Relaxed point defects in InAlO2 (R-3m)

Each is one defect in a periodic cell, named by the atoms that it adds and removes. Nearby atoms may have rearranged, and its site needn't be the most stable one. Unless it was free, the lattice is the bulk crystal's, which may come from another functional.

One interstitial He atom (Al13HeIn13O26), relaxed in r2SCAN with the lattice free:
53
Lattice="-4.3604 -4.1958 6.4686 -5.8138 1.6783 -6.4685 1.4534 -5.8741 -6.4686" pbc="T T T"
O -4.287 -4.239 -10.611
Al -5.796 -5.059 -9.66
Al -2.889 -5.048 -9.684
Al -4.332 -2.521 -9.66
O -4.343 -5.899 -8.701
O -5.797 -3.368 -8.727
O -2.875 -3.361 -8.703
In -1.485 -5.91 -6.536
In -7.27 -5.891 -6.433
In -4.368 -5.888 -6.434
In -5.797 -3.368 -6.436
In -2.875 -3.382 -6.433
In -4.329 -0.87 -6.434
He 0.017 -5.046 -5.009
O -5.792 -8.399 -4.178
O -7.253 -5.883 -4.168
O -4.354 -5.88 -4.172
O -5.797 -3.368 -4.169
O -2.89 -3.371 -4.168
O -4.343 -0.862 -4.172
O -7.247 -0.849 -4.168
O -1.493 -5.918 -4.142
O 0.017 -3.302 -4.142
Al -5.802 -6.72 -3.218
Al -2.892 -6.724 -3.216
Al -7.25 -4.203 -3.204
Al -4.347 -4.208 -3.204
Al -1.448 -4.2 -3.192
Al -5.794 -1.692 -3.204
Al -2.891 -1.696 -3.218
O -4.342 -7.562 -2.273
O -2.892 -0.01 -2.273
O -1.439 -7.58 -2.235
O -8.692 -5.038 -2.233
O -5.797 -5.045 -2.247
O -2.903 -5.04 -2.233
O -7.249 -2.529 -2.247
O -4.344 -2.529 -2.247
O -1.45 -2.518 -2.235
In -4.341 -7.508 -0.067
In -10.111 -2.558 -0.067
In -5.796 -5.037 0.026
In -2.881 -5.023 0.034
In -7.243 -2.533 0.026
In -4.351 -2.532 0.026
In -1.432 -2.508 0.035
O -5.802 -5.043 2.29
O -2.88 -5.039 2.296
O -4.343 -2.535 2.29
Al -5.797 -3.368 3.228
Al -4.343 -5.883 3.253
Al -2.884 -3.365 3.25
O -4.343 -4.209 4.195

One interstitial N atom (Al16In16NO32), relaxed in r2SCAN with the lattice free:
65
Lattice="-5.8447 -3.3744 -6.4425 0 -6.7488 6.4425 -5.8447 3.3744 6.4425" pbc="T T T"
O -5.848 -3.369 -4.205
O -5.877 -5.042 -2.253
O -7.288 -2.522 -2.306
O -4.376 -2.526 -2.294
In -7.092 -2.408 -0.097
In -5.848 -10.071 -0.017
In -7.261 -7.622 -0.017
In -5.8 -5.086 -0.008
In -4.334 -2.552 -0.017
In -1.507 -2.552 -0.017
N -8.765 -3.374 0.398
O -7.302 -7.599 2.237
O -4.38 -7.591 2.232
O -5.84 -5.063 2.228
O -2.92 -5.063 2.232
O -4.375 -2.529 2.237
O -1.466 -2.529 2.237
O -8.765 0.004 2.228
O -5.838 0.005 2.237
O -2.92 0 2.242
O -8.765 -5.158 2.286
O -10.31 -2.482 2.286
O -7.22 -2.482 2.286
Al -8.765 -3.374 3.01
Al -5.838 -8.433 3.182
Al -7.31 -5.911 3.206
Al -4.38 -5.906 3.185
Al -5.84 -3.366 3.206
Al -2.92 -3.38 3.182
Al -10.234 -0.845 3.206
Al -7.296 -0.845 3.206
Al -4.378 -0.841 3.205
Al -1.463 -0.841 3.205
O -5.836 -6.746 4.149
O -10.237 -4.224 4.134
O -7.293 -4.224 4.134
O -4.38 -4.225 4.149
O -1.461 -4.225 4.149
O -8.765 -1.674 4.134
O -2.92 -1.705 4.137
O -7.309 0.848 4.149
O -4.397 0.853 4.137
O -8.765 -6.788 4.19
O -2.92 -6.749 4.152
O -5.809 -1.667 4.19
In -2.92 -1.931 6.345
In -4.593 0.966 6.345
In -8.765 -6.699 6.435
In -5.838 -6.697 6.426
In -2.92 -6.749 6.411
In -10.198 -4.202 6.372
In -7.332 -4.202 6.372
In -4.424 -4.248 6.426
In -8.765 -1.719 6.372
In -5.886 -1.712 6.435
O -7.305 -4.217 8.675
O -4.384 -4.225 8.68
O -5.846 -1.689 8.67
Al -8.765 -5.06 9.628
Al -5.847 -5.059 9.625
Al -2.92 -5.066 9.648
Al -7.306 -2.532 9.628
Al -4.376 -2.537 9.648
Al -5.845 0.008 9.648
O -5.849 -3.372 10.592

One interstitial H atom (Al16HIn16O32), relaxed in r2SCAN with the lattice free:
65
Lattice="-5.811 -3.3548 -6.54 0.0089 -6.6948 6.524 -5.7933 3.355 6.5242" pbc="T T T"
O -5.833 -3.356 -4.203
Al -4.356 -4.169 -3.26
Al -5.755 -6.711 -3.148
Al -7.257 -4.111 -3.148
O -7.261 -2.469 -2.267
O -4.34 -2.489 -2.326
O -5.793 -4.999 -2.237
In -7.258 -7.526 0.025
In -4.356 -7.52 0.009
In -8.714 -5.005 0.025
In -5.807 -5.007 0.036
In -2.91 -5.013 0.016
In -7.258 -2.495 0.009
In -4.363 -2.495 0.016
In -2.905 0.013 0.025
H -1.105 -2.293 1.559
O -8.721 0.01 2.239
O -5.781 0.01 2.243
O -7.251 -7.522 2.302
O -4.364 -7.507 2.273
O -8.707 -5.001 2.302
O -5.797 -5.002 2.305
O -2.894 -4.975 2.316
O -10.183 -2.5 2.321
O -7.25 -2.508 2.273
O -4.322 -2.501 2.316
O -2.875 0.006 2.331
O -1.405 -2.466 2.457
Al -7.25 -0.844 3.173
Al -8.706 -8.351 3.256
Al -5.797 -8.352 3.261
Al -10.152 -5.846 3.256
Al -7.253 -5.842 3.261
Al -4.351 -5.845 3.266
Al -1.449 -5.84 3.262
Al -2.949 -3.357 3.341
Al -8.698 -3.327 3.261
Al -5.804 -3.327 3.266
Al -4.349 -0.817 3.262
O -7.253 0.858 4.058
O -8.709 -6.683 4.217
O -5.798 -6.682 4.22
O -2.894 -6.693 4.2
O -7.252 -4.162 4.22
O -8.686 -1.641 4.199
O -5.81 -1.642 4.2
O -4.37 0.861 4.209
O -10.13 -4.181 4.257
O -4.369 -4.177 4.251
O -1.454 -4.16 4.262
O -2.897 -1.662 4.262
In -7.295 0.833 6.08
In -8.71 -6.684 6.493
In -5.796 -6.677 6.493
In -0.005 -6.686 6.536
In -7.247 -4.163 6.493
In -4.351 -4.167 6.53
In -5.802 -1.649 6.549
In -4.36 0.856 6.536
O -4.328 -4.154 8.805
O -7.242 -4.138 8.767
O -5.793 -1.62 8.855
Al -8.716 -4.984 9.697
Al -5.77 -4.986 9.702
O -5.8 -3.342 10.733

One interstitial F atom (Al16FIn16O32), relaxed in r2SCAN with the lattice free:
65
Lattice="-5.8496 -3.3773 -6.4334 0 -6.7545 6.4334 -5.8496 3.3773 6.4334" pbc="T T T"
O -5.834 -3.369 -4.21
Al -2.925 -1.69 -3.177
O -5.857 -5.06 -2.291
O -7.31 -2.543 -2.291
O -4.399 -2.54 -2.271
In -7.31 -7.603 0.005
In -4.358 -7.516 0.012
In -2.98 -5.131 0.012
In -8.742 -5.048 -0.01
In -5.878 -5.048 -0.01
In -7.31 -2.568 -0.01
In -10.239 -2.53 0.005
In -4.381 -2.53 0.005
F -1.461 -0.844 -0.007
In -8.688 -0.017 0.012
In -5.933 -0.017 0.012
O -1.461 -2.548 2.224
O -2.936 0.008 2.224
O -7.31 -7.582 2.272
O -4.379 -7.59 2.277
O -8.773 -5.066 2.272
O -5.848 -5.066 2.272
O -2.928 -5.076 2.277
O -10.221 -2.541 2.272
O -7.31 -2.533 2.272
O -4.4 -2.541 2.272
O -8.762 0.001 2.277
O -5.859 0.001 2.277
Al -8.77 -8.442 3.213
Al -5.85 -8.442 3.213
Al -10.228 -5.906 3.229
Al -7.31 -5.906 3.221
Al -4.392 -5.906 3.229
Al -11.695 -3.375 3.213
Al -8.769 -3.379 3.221
Al -5.851 -3.379 3.221
Al -2.925 -3.375 3.213
Al -7.31 -0.852 3.229
Al -10.235 -0.847 3.213
Al -4.385 -0.847 3.213
Al -1.461 -0.844 3.158
Al -1.461 -5.908 3.256
Al -5.846 1.688 3.256
O -2.914 -1.683 4.142
O -8.767 -6.754 4.183
O -5.853 -6.754 4.183
O -2.942 -6.743 4.217
O -10.232 -4.216 4.183
O -7.31 -4.221 4.179
O -4.388 -4.216 4.183
O -1.461 -4.206 4.162
O -8.775 -1.693 4.183
O -5.845 -1.693 4.183
O -7.31 0.823 4.217
O -4.372 0.837 4.162
In -11.389 -6.576 6.439
In -3.232 -6.576 6.439
In -4.413 -4.139 6.445
In -5.79 -1.753 6.445
In -7.31 0.488 6.439
In -7.31 -4.221 6.458
O -4.392 -4.212 8.711
O -5.843 -1.698 8.711
O -7.31 -4.221 8.755
O -5.829 -3.366 10.65
